Relaxed surfaces of LaAgTi2O6 (R3)

Miller indices refer to the conventional cell with roughly a = 5.5 Å, c = 13.5 Å. A slab's termination, or an adsorbate's site, needn't be the most stable one. Unless it was free, the lattice is the bulk crystal's, which may come from another functional.

A (02-21) slab (10 Ag, 10 La, 60 O and 20 Ti atoms), relaxed in r2SCAN with the first 36 atoms held:
100
Lattice="9.5202 0 0 3.166 10.5138 0 0 0 27.3561" pbc="T T F"
O 3.891 0.108 11.583
O 5.474 5.365 11.583
Ti 3.291 1.876 11.934
Ti 4.874 7.133 11.934
O 2.462 3.698 12.263
O 4.045 8.955 12.263
Ag 6.432 0.93 12.513
O 7.064 3.32 12.502
Ag 8.015 6.187 12.513
O 8.647 8.577 12.502
O 1.594 1.1 12.73
O 3.177 6.357 12.73
Ti 1.707 5.219 13.105
Ti 3.29 10.476 13.105
O 9.528 4.141 13.417
O 11.111 9.398 13.417
O 4.063 1.954 13.668
La 4.886 4.262 13.691
O 5.646 7.21 13.668
La 6.469 9.519 13.691
O 8.651 1.541 13.924
O 10.234 6.798 13.924
Ti 8.051 3.309 14.275
Ti 9.634 8.566 14.275
O 7.222 5.132 14.604
O 8.805 10.389 14.604
O 2.304 4.754 14.843
O 3.887 10.011 14.843
Ag 1.671 2.363 14.854
Ag 3.254 7.62 14.854
O 6.354 2.533 15.071
O 7.937 7.79 15.071
Ti 4.884 1.396 15.446
Ti 6.467 6.653 15.446
O 3.185 0.318 15.758
O 4.768 5.575 15.758
O 2.942 2.254 7.579
O 4.502 7.273 7.602
O 6.788 0.458 7.922
Ag 9.527 8.748 7.943
O 9.492 1.434 8.635
Ti 1.527 2.426 8.613
O 10.943 6.724 8.612
Ti 3.075 7.58 8.588
La 4.802 1.563 8.791
O 5.493 4.242 9.109
La 6.165 6.505 9.054
O 12.129 9.286 9.139
O 7.159 9.819 9.085
O 10.457 4.08 9.237
Ti 7.965 0.532 9.264
O 8.473 7.31 9.473
Ti 9.61 5.776 9.709
Ag 4.845 9.953 9.86
O 7.176 2.147 9.972
Ag 3.258 4.622 9.965
O 2.253 1.856 10.183
O 8 4.781 10.207
O 3.821 7.033 10.168
O 9.625 9.87 10.339
Ti 7.906 9.157 10.589
Ti 6.41 3.725 10.659
O 6.301 7.942 11.023
O 4.759 2.648 11.086
O 8.814 0.475 11.349
O 10.344 5.962 11.32
La 9.475 2.705 11.379
La 11.195 8.333 11.372
La 8.141 0.606 15.973
O 8.765 3.294 16.028
La 9.712 5.508 15.978
O 10.602 8.725 16.103
O 3.865 2.899 16.258
O 5.394 8.174 16.367
Ti 3.287 4.686 16.682
Ti 5.033 10.072 16.674
O 0.726 1.066 17.018
O 2.403 6.46 17.086
O 5.535 0.914 17.179
O 7.106 6.016 17.163
Ag 6.378 3.633 17.388
O 1.559 3.827 17.39
Ti 10.987 8.051 17.771
Ti 9.653 2.805 18.124
O 9.537 6.855 18.175
O 7.942 1.638 18.27
O 4.19 4.627 18.279
La 4.79 6.969 18.309
O 5.8 10.136 18.343
La 3.323 2.026 18.539
O 3.062 8.62 18.486
Ti 8.03 5.989 18.743
Ti 6.419 0.73 18.775
O 8.586 4.247 18.806
Ag 7.68 9.017 18.814
O 9.962 9.439 18.817
Ag 0.344 0.038 19.465
O 1.103 2.165 19.469
O 6.78 6.865 19.676
O 5.17 1.439 19.807

A (02-21) slab (5 Ag, 5 La, 30 O and 10 Ti atoms), relaxed in r2SCAN with the first 17 atoms held:
50
Lattice="5.49 0 0 -2.745 9.1159 0 0 0 27.1283" pbc="T T F"
Ti 2.745 7.581 11.706
O 1.239 6.262 12.035
Ag 0 1.746 12.285
O 3.019 1.662 12.274
O -1.513 6.18 12.502
Ti 0 5.101 12.877
O 1.522 3.784 13.189
O 2.448 8.298 13.44
La 0 8.421 13.464
O 4.265 3.695 13.696
Ti 2.745 2.61 14.047
O 1.239 1.291 14.376
O 0.274 5.807 14.615
Ag 2.745 5.89 14.626
O 3.977 1.209 14.843
Ti 0 0.13 15.219
O -1.223 7.929 15.53
O 2.678 7.136 7.393
O -1.246 4.454 8.412
Ti 2.862 5.693 8.386
La -2.597 8.964 8.832
O -0.283 9.001 8.875
O 1.392 4.755 9.006
Ti -0.045 3.432 9.447
O 4.313 1.918 9.507
Ag 0.153 6.777 9.604
O 1.49 2.245 9.911
O 3.165 6.593 9.951
Ti 2.807 0.917 10.365
O 1.503 8.665 10.82
O -0.344 4.097 11.079
La 2.684 4.217 11.242
O -1.321 8.775 11.299
O 2.408 3.337 15.74
La -0.012 3.557 15.801
O 1.56 7.919 16.09
Ti -0.023 6.791 16.493
O -1.395 5.361 16.729
O 0.408 0.952 16.943
Ag 2.828 0.851 17.13
O 1.311 5.445 17.198
Ti 2.713 4.299 17.805
O 4.044 2.775 17.91
O -0.315 7.574 18.1
La 2.759 7.553 18.227
Ti 0.007 1.805 18.524
O 1.318 3.109 18.577
Ag -0.115 5.002 19.189
O 3.115 5.346 19.197
O 5.295 0.366 19.515

A (01-15) slab (5 Ag, 5 La, 30 O and 10 Ti atoms), relaxed in r2SCAN with the first 17 atoms held:
50
Lattice="5.49 0 0 2.745 9.1071 0 0 0 27.2854" pbc="T T F"
Ti 2.745 7.523 11.952
O 7.013 8.932 12.311
O 5.764 4.15 12.436
Ag 2.745 4.195 12.507
O 4.265 8.485 12.565
Ti 2.745 0.904 13.128
O 3.984 2.293 13.487
O 2.448 6.642 13.608
O 1.232 1.88 13.721
La 5.49 6.703 13.718
Ti 5.49 3.386 14.295
O 4.267 4.796 14.655
O 3.019 0.013 14.779
Ag 5.49 0.058 14.85
O 1.52 4.348 14.908
Ti 2.745 5.874 15.471
O 3.984 7.263 15.831
O 2.723 7.903 7.517
Ag 5.586 3.533 8.013
Ti 5.545 0.231 8.527
O 1.291 1.643 8.509
O 3.945 1.027 8.941
O 5.128 5.57 8.865
La 2.865 6.103 9.01
Ti 2.76 2.439 9.651
O 1.749 4.018 9.773
Ag 5.568 8.305 10.035
O 3.148 8.422 10.088
O 4.347 3.376 10.17
Ti 5.502 5.058 10.692
O 6.779 6.48 10.994
O 2.41 1.638 11.204
O 4.023 6.042 11.284
La 5.467 1.759 11.554
O 5.171 2.5 15.871
O 6.723 6.817 15.996
La 2.76 2.425 16.064
Ti 5.491 8.301 16.768
O 1.54 0.632 17.039
O 3.055 4.988 17.148
O 4.281 0.198 17.229
Ag 5.525 5.084 17.592
Ti 5.469 1.565 18.042
O 1.216 3.171 18.16
O 5.225 7.327 18.264
O 3.979 2.743 18.45
La 2.822 7.476 18.554
Ti 2.718 4.062 18.731
O 0.225 0.539 19.401
O 2.65 5.493 19.76

A (11-20) slab (4 Ag, 4 La, 24 O and 8 Ti atoms), relaxed in r2SCAN with the first 16 atoms held:
40
Lattice="5.4949 0 0 0.0097 7.7675 0 0 0 26.3394" pbc="T T F"
O 2.76 3.887 11.493
La 0.109 0.077 11.79
Ti 2.851 2.013 11.79
Ag 0.077 3.934 11.79
Ti 2.86 5.9 11.79
O 2.749 0.005 12.064
O 1.244 2.136 13.023
O 4.27 5.633 13.029
O 3.982 2.158 13.31
O 1.536 5.621 13.313
O 0.008 0.004 14.238
Ag 2.819 0.051 14.535
Ti 0.108 2.016 14.535
La 2.862 3.961 14.535
Ti 0.108 5.897 14.535
O 0.006 3.889 14.809
O 3.865 2.053 8.057
O 1.748 5.794 8.065
Ag 2.784 0.045 8.592
O 0.017 0.021 8.958
O 0.08 3.901 8.972
Ti 5.313 1.917 9.087
La 2.776 3.904 9.106
Ti 0.307 5.922 9.106
O 1.671 1.833 10.187
O 3.915 5.937 10.21
O 4.431 1.868 10.693
O 1.163 5.962 10.702
O 1.686 1.799 15.635
O 3.935 6.021 15.646
O 1.188 6.036 16.108
O 4.426 1.739 16.185
O 2.816 3.909 17.044
Ti 2.618 1.98 17.183
Ti 3.072 5.848 17.214
La 0.096 0.035 17.333
O 2.788 7.761 17.594
Ag 0.1 3.903 17.903
O 1.183 1.997 18.276
O 4.522 5.814 18.266

A (2-1-13) slab (5 Ag, 5 La, 30 O and 10 Ti atoms), relaxed in r2SCAN with the first 20 atoms held:
50
Lattice="5.4949 0 0 2.7426 9.1049 0 0 0 27.3466" pbc="T T F"
Ti 2.841 7.42 11.73
Ag 5.562 1.635 12.334
O 2.751 1.386 12.504
O 4.269 6.432 12.501
O 7.002 6.171 12.612
Ti 5.593 4.936 12.898
O 3.972 3.767 13.293
O 1.234 3.517 13.435
O 2.739 8.524 13.429
La 5.595 8.246 13.481
Ti 2.841 2.455 14.072
Ag 2.81 5.774 14.676
O 4.269 1.466 14.843
O 5.493 5.526 14.845
O 1.508 1.205 14.953
Ti 2.841 9.075 15.24
O 6.715 7.907 15.635
La 5.595 3.28 15.823
O 2.739 3.559 15.771
O 3.977 7.656 15.777
O 2.872 7.041 7.471
O 5.562 1.995 7.82
Ti 2.75 5.557 8.421
O 6.71 4.619 8.642
La 2.745 8.98 8.675
O 4.016 4.294 8.816
O 5.694 8.938 8.86
Ti 5.565 3.124 9.122
Ag 5.534 6.553 9.781
O 1.566 2.178 10.092
O 2.793 6.336 10.127
O 4.286 1.941 10.248
Ti 2.82 0.699 10.403
O 3.921 8.711 10.958
La 2.866 3.894 11.06
O 5.516 4.369 11.18
O 6.693 8.401 11.281
Ti 5.593 6.657 16.376
Ag 2.777 0.716 17.084
O 5.545 0.68 17.163
O 4.25 5.18 17.418
O 7.113 5.622 17.351
Ti 2.788 4.058 17.482
O 5.322 7.532 18.13
La 3.026 7.596 18.163
O 3.834 2.606 18.262
O 1.141 3.098 18.257
Ti 5.411 1.705 18.656
Ag 5.707 5.224 19.168
O 5.548 0.327 19.727
